Relaxed surfaces of GaBO3 (P6322)

Miller indices refer to the conventional cell with roughly a = 4.5 Å, c = 4.9 Å. A slab's termination, or an adsorbate's site, needn't be the most stable one. Unless it was free, the lattice is the bulk crystal's, which may come from another functional.

A (10-12) slab (10 B, 10 Ga and 30 O atoms), relaxed in r2SCAN:
50
Lattice="4.5409 0 0 0 9.2575 0 0 0 23.4938" pbc="T T F"
O 4.053 3.86 6.842
O 1.156 6.868 6.995
O 3.161 8.213 6.993
B 0.053 2.747 7.422
B 2.453 7.108 7.361
Ga 0.12 5.442 7.502
O 1.363 2.669 7.67
O 3.759 1.693 7.967
Ga 4.265 9.167 8.111
O 3.066 6.185 8.236
O 1.453 0.175 8.889
Ga 2.24 2.189 9.205
O 0.744 4.891 9.193
B 2.109 8.455 9.603
B 0.019 3.826 9.704
O 3.193 3.873 9.66
O 3.483 8.557 9.747
Ga 2.308 5.636 10.042
O 1.442 7.441 10.217
O 0.668 2.801 10.324
O 2.888 1.526 11.075
O 3.823 6.179 11.155
Ga 4.455 8.042 11.447
O 0.838 0.522 11.747
B 2.22 0.522 11.747
O 1.365 5.151 11.747
B 4.538 5.151 11.747
Ga 4.455 2.261 12.047
O 3.823 4.123 12.339
O 2.888 8.777 12.419
O 0.668 7.501 13.17
O 1.442 2.861 13.277
Ga 2.308 4.667 13.452
O 3.483 1.745 13.747
O 3.193 6.429 13.834
B 0.019 6.476 13.79
B 2.109 1.847 13.891
O 0.744 5.412 14.3
Ga 2.24 8.114 14.288
O 1.453 0.87 14.605
O 3.066 4.117 15.258
Ga 4.265 1.136 15.383
O 3.759 8.609 15.526
O 1.363 7.634 15.824
Ga 0.12 4.861 15.992
B 2.453 3.195 16.133
B 0.053 7.555 16.072
O 3.161 2.089 16.501
O 1.156 3.434 16.498
O 4.053 6.442 16.652

A (20-21) slab (24 B, 24 Ga and 72 O atoms), relaxed in r2SCAN with the first 48 atoms held:
120
Lattice="4.5409 0 0 0 21.0561 0 0 0 24.8836" pbc="T T F"
O 1.583 3.506 10.425
O 3.853 14.034 10.425
O 0.895 0.796 10.618
B 2.27 0.796 10.618
B 0 11.324 10.618
O 3.165 11.324 10.618
O 3.853 8.614 10.811
O 1.583 19.142 10.811
O 2.958 5.77 11.337
O 0.688 16.299 11.337
Ga 2.27 9.702 11.378
Ga 0 20.23 11.378
B 2.27 3.061 11.53
O 3.646 3.061 11.53
B 0 13.589 11.53
O 1.376 13.589 11.53
O 2.958 0.351 11.723
Ga 0 6.947 11.682
O 0.688 10.879 11.723
Ga 2.27 17.476 11.682
O 1.583 8.035 12.249
O 3.853 18.563 12.249
O 0.895 5.325 12.442
B 2.27 5.325 12.442
B 0 15.853 12.442
O 3.165 15.853 12.442
O 1.583 2.616 12.635
O 3.853 13.144 12.635
Ga 0 3.703 13.202
O 2.958 10.3 13.161
Ga 2.27 14.231 13.202
O 0.688 20.828 13.161
B 2.27 7.59 13.354
O 3.646 7.59 13.354
B 0 18.118 13.354
O 1.376 18.118 13.354
Ga 2.27 0.949 13.506
O 2.958 4.88 13.547
Ga 0 11.477 13.506
O 0.688 15.408 13.547
O 3.853 2.037 14.073
O 1.583 12.565 14.073
O 0.895 9.855 14.266
B 2.27 9.855 14.266
B 0 20.383 14.266
O 3.165 20.383 14.266
O 1.583 7.145 14.459
O 3.853 17.673 14.459
O 2.978 1.069 6.563
O 4.256 12.858 6.886
O 0.057 20.402 6.852
B 4.156 0.626 7.039
O 1.801 10.492 6.974
O 1.278 7.466 7.645
Ga 1.101 11.972 7.557
B 3.641 13.756 7.685
O 3.028 17.919 7.677
Ga 1.933 0.626 7.913
O 0.368 1.5 7.897
O 1.288 4.602 7.992
Ga 2.092 9.06 7.984
O 4.152 14.964 8.002
Ga 4.524 18.978 8.041
B 4.533 4.756 8.245
O 3.913 6.029 8.192
O 2.368 13.329 8.23
B 0.552 6.794 8.522
O 3.865 9.131 8.48
O 0.911 17.332 8.612
B 2.299 17.34 8.626
O 1.659 19.99 8.649
O 3.737 3.864 8.918
O 2.904 1.253 9.508
Ga 2.296 5.084 9.496
Ga 4.424 15.894 9.525
B 4.489 8.996 9.648
O 0.691 11.901 9.564
O 1.308 9.287 9.738
B 2.328 19.56 9.748
O 3.699 19.616 9.744
Ga 4.512 2.388 9.786
O 2.851 16.849 9.842
O 0.945 6.544 9.872
Ga 2.31 12.908 10.042
Ga 0.04 8.271 14.842
O 0.581 4.33 15.042
O 3.216 14.635 15.012
B 0.058 1.619 15.136
O 1.429 1.563 15.14
O 3.578 11.892 15.146
Ga 2.241 18.791 15.098
B 2.219 12.183 15.236
O 2.961 9.278 15.32
Ga 2.153 5.285 15.358
Ga 0.025 16.095 15.388
O 0.633 19.926 15.375
O 1.466 17.315 15.966
O 3.929 1.189 16.235
B 0.029 3.839 16.258
O 3.182 3.847 16.272
O 1.595 12.048 16.404
B 2.822 14.385 16.361
B 2.263 16.423 16.639
O 0.097 7.85 16.653
O 1.643 15.15 16.692
Ga 2.254 2.201 16.843
O 1.881 6.215 16.882
Ga 4.363 12.119 16.9
O 3.558 16.577 16.891
O 2.638 19.679 16.987
Ga 4.203 20.553 16.971
O 0.758 3.26 17.207
B 1.371 7.423 17.199
O 3.549 13.713 17.239
Ga 3.372 9.207 17.326
B 1.885 20.553 17.844
O 4.072 10.687 17.909
O 2.328 0.777 18.031
O 1.986 8.321 17.997
O 0.708 20.11 18.32

A (11-23) slab (16 B, 16 Ga and 48 O atoms), relaxed in r2SCAN with the first 30 atoms held:
80
Lattice="7.865 0 0 3.9325 8.3808 0 0 0 24.6629" pbc="T T F"
Ga 9.176 6.824 10.608
B 7.865 4.268 10.939
O 7.865 8.263 11.079
O 5.124 8.094 11.199
O 10.606 8.094 11.199
Ga 6.554 1.711 11.269
O 6.674 3.709 11.339
O 9.056 3.709 11.339
O 3.933 3.54 11.46
B 3.933 7.535 11.6
Ga 5.243 4.979 11.931
B 3.933 2.422 12.261
O 3.933 6.417 12.402
O 6.674 6.249 12.522
O 9.056 6.249 12.522
Ga 6.554 8.247 12.592
O 2.741 1.863 12.662
O 5.124 1.863 12.662
O 7.865 1.695 12.783
B 7.865 5.69 12.923
Ga 9.176 3.134 13.254
B 7.865 0.577 13.584
O 7.865 4.572 13.724
O 2.741 4.404 13.845
O 5.124 4.404 13.845
Ga 10.487 6.401 13.915
O 1.191 0.018 13.985
O 6.674 0.018 13.985
O 7.865 8.231 14.106
B 3.933 3.845 14.246
O 11.006 8.376 6.302
B 8.104 0.584 6.773
O 3.216 5.369 6.864
O 4.27 0.81 7.391
O 1.238 0.994 7.395
O 5.553 5.246 7.392
B 4.274 4.752 7.47
Ga 10.588 6.965 7.46
O 6.845 2.794 7.841
B 7.988 8.049 8.047
Ga 5.169 2.212 8.159
O 3.995 3.633 8.278
O 9.046 7.207 8.434
O 6.758 7.59 8.534
B 7.916 2.685 8.7
O 8.971 3.511 8.657
Ga 6.512 5.751 8.839
O 4.006 7.27 8.847
Ga 1.344 0.411 9.357
B 3.932 6.138 9.637
O 7.83 1.675 9.705
O 2.789 1.593 9.839
O 5.146 1.541 9.92
Ga 2.531 3.58 9.9
O 2.72 5.583 9.92
O 7.842 5.43 10.132
O 5.104 5.604 10.088
B 3.939 0.999 10.298
Ga 5.3 1.254 14.693
O 3.956 2.683 14.98
B 7.831 7.204 14.995
O 1.285 2.535 15.224
O 8.985 6.475 15.201
O 6.78 2.424 15.278
Ga 6.554 4.345 15.5
O 3.764 6.378 15.647
O 6.658 6.753 15.57
B 7.994 1.921 15.746
Ga 5.088 7.719 15.763
O 5.196 0.548 16.358
Ga 2.75 2.635 16.446
B 3.872 5.185 16.416
O 8.146 0.774 16.454
O 5.027 4.563 16.572
O 7.785 4.388 16.836
O 2.681 4.594 16.872
Ga 8.788 5.827 17.005
B 4.22 0.225 17.222
O 3.088 1.083 17.354
O 8.224 7.363 17.857
